Relaxed structures: PbSnO3/Ba0.5Sr0.5HfO3 on Ba0.5Pb0.5SnO3(001)

Each layer is strained to the substrate's lattice, and an alloy is one ordered cell. In a superlattice, the layers' middles were held while the interfaces relaxed.

Bulk Ba0.5Sr0.5HfO3, strained in its (001) plane, started from a⁻a⁻c⁺ tilts (Ba0.5Sr0.5HfO3), relaxed in r2SCAN:
{"group": "Cmcm", "cell": {"a": 8.204, "b": 8.204, "c": 8.31}, "sites": [["Ba", "4c", 0, 0.006, 0.75], ["Hf", "8d", 0.25, 0.25, 0], ["O", "8e", 0.2291, 0, 0], ["O", "8f", 0, 0.2765, 0.5321], ["O", "8g", 0.2178, 0.2567, 0.25], ["Sr", "4c", 0, 0.4927, 0.25]]}

Bulk Ba0.5Sr0.5HfO3, strained in its (001) plane, started from a⁻a⁻c⁻ tilts (Ba0.5Sr0.5HfO3), relaxed in r2SCAN:
{"group": "P2/c", "cell": {"a": 5.801, "b": 5.801, "c": 8.348, "beta": 90.08}, "sites": [["Ba", "2e", 0, 0.4999, 0.25], ["Hf", "2a", 0, 0, 0], ["Hf", "2b", 0.5, 0.5, 0], ["O", "2e", 0, 0.0115, 0.75], ["O", "2f", 0.5, 0.4826, 0.75], ["O", "4g", 0.217, 0.2831, 0.0059], ["O", "4g", 0.2897, 0.2103, 0.4929], ["Sr", "2f", 0.5, 0.0042, 0.75]]}

A superlattice of the two layers (5 Ba, 11 Hf, 72 O, 13 Pb, 13 Sn and 6 Sr atoms), relaxed in r2SCAN:
120
Lattice="5.801 0 0 0 5.801 0 0 0 49.0431" pbc="T T T"
Sn 2.931 2.881 0.032
Hf 5.787 5.766 0.024
O 4.454 1.525 0.26
O 4.353 4.337 0.294
O 0.211 0.098 2.088
O 2.605 2.819 2.082
Sr 0.004 2.855 2.097
Ba 2.91 5.778 2.076
O 4.502 4.186 3.912
O 4.226 1.325 4.088
Hf 2.889 2.903 4.155
O 1.576 4.476 4.232
Hf 5.798 5.788 4.16
O 1.284 1.604 4.409
Ba 2.868 0.039 6.234
Sr 5.762 2.947 6.232
O 3.136 3.019 6.23
O 5.633 5.592 6.237
O 1.297 1.604 8.044
Hf 0 0 8.31
O 4.229 1.329 8.31
Hf 2.901 2.901 8.31
O 1.572 4.472 8.311
O 4.504 4.197 8.577
O 0.148 0.226 10.388
O 2.675 2.752 10.388
Sr 0.042 2.858 10.388
Ba 2.936 5.766 10.388
O 4.504 4.197 12.199
Hf 0 0 12.466
O 4.229 1.329 12.466
Hf 2.901 2.901 12.466
O 1.572 4.472 12.465
O 1.297 1.604 12.732
Ba 2.865 0.035 14.543
Sr 5.759 2.943 14.543
O 3.126 3.049 14.543
O 5.653 5.575 14.543
O 1.294 1.598 16.364
Hf 2.888 2.904 16.625
O 1.57 4.472 16.567
Hf 0.001 5.787 16.624
O 4.235 1.336 16.683
O 4.496 4.196 16.881
O 0.209 0.148 18.704
Sr 0.006 2.821 18.685
O 2.612 2.841 18.709
Ba 2.927 5.753 18.709
O 4.535 4.191 20.49
O 4.257 1.359 20.611
Hf 5.795 0.018 20.782
Hf 2.923 2.894 20.783
O 1.3 1.624 21.009
O 1.605 4.509 20.972
Sr 0.015 2.998 22.795
O 3.263 2.99 22.84
O 5.472 5.693 22.839
Pb 2.833 5.767 22.844
O 1.321 1.574 24.502
O 1.564 4.459 24.528
Sn 2.887 2.885 24.846
Sn 0.011 0.008 24.851
O 4.239 1.334 25.117
O 4.481 4.219 25.15
O 2.519 2.927 26.866
Pb 5.721 2.898 26.86
Pb 2.98 5.736 26.864
O 0.389 5.778 26.869
O 4.291 1.382 28.557
O 4.404 4.288 28.557
Sn 2.903 2.884 28.888
Sn 5.798 5.796 28.889
O 1.408 1.482 29.217
O 1.494 4.384 29.211
Pb 0.092 2.911 30.907
O 3.287 2.901 30.907
Pb 2.81 5.799 30.904
O 5.415 5.787 30.907
O 1.448 1.452 32.593
O 1.452 4.353 32.593
Sn 0 0 32.927
Sn 2.901 2.901 32.927
O 4.349 1.448 33.26
O 4.353 4.349 33.26
Pb 2.992 0 34.941
O 2.51 2.899 34.941
Pb 5.71 2.901 34.941
O 0.39 5.8 34.941
O 4.349 1.448 36.622
O 4.353 4.349 36.622
Sn 0 0 36.956
Sn 2.901 2.901 36.956
O 1.448 1.452 37.29
O 1.452 4.353 37.29
Pb 2.809 0 38.97
O 5.411 0.001 38.97
Pb 0.091 2.9 38.97
O 3.291 2.902 38.97
O 1.475 1.433 40.653
O 1.427 4.334 40.656
Sn 5.799 0.001 40.982
Sn 2.903 2.91 40.985
O 4.389 1.493 41.316
O 4.314 4.394 41.318
O 0.39 0.043 42.996
Pb 2.984 0.035 43.002
O 2.515 2.878 43
Pb 5.718 2.875 43.001
O 4.443 1.538 44.708
O 4.272 4.431 44.703
Sn 2.896 2.915 45.016
Sn 0.008 5.781 45.005
O 1.551 1.357 45.335
O 1.38 4.272 45.344
Pb 2.812 0.06 47.016
O 5.489 0.065 47.013
O 3.294 2.815 47.027
Pb 0.022 2.784 47.074
O 1.554 1.359 48.821
O 1.418 4.266 48.928
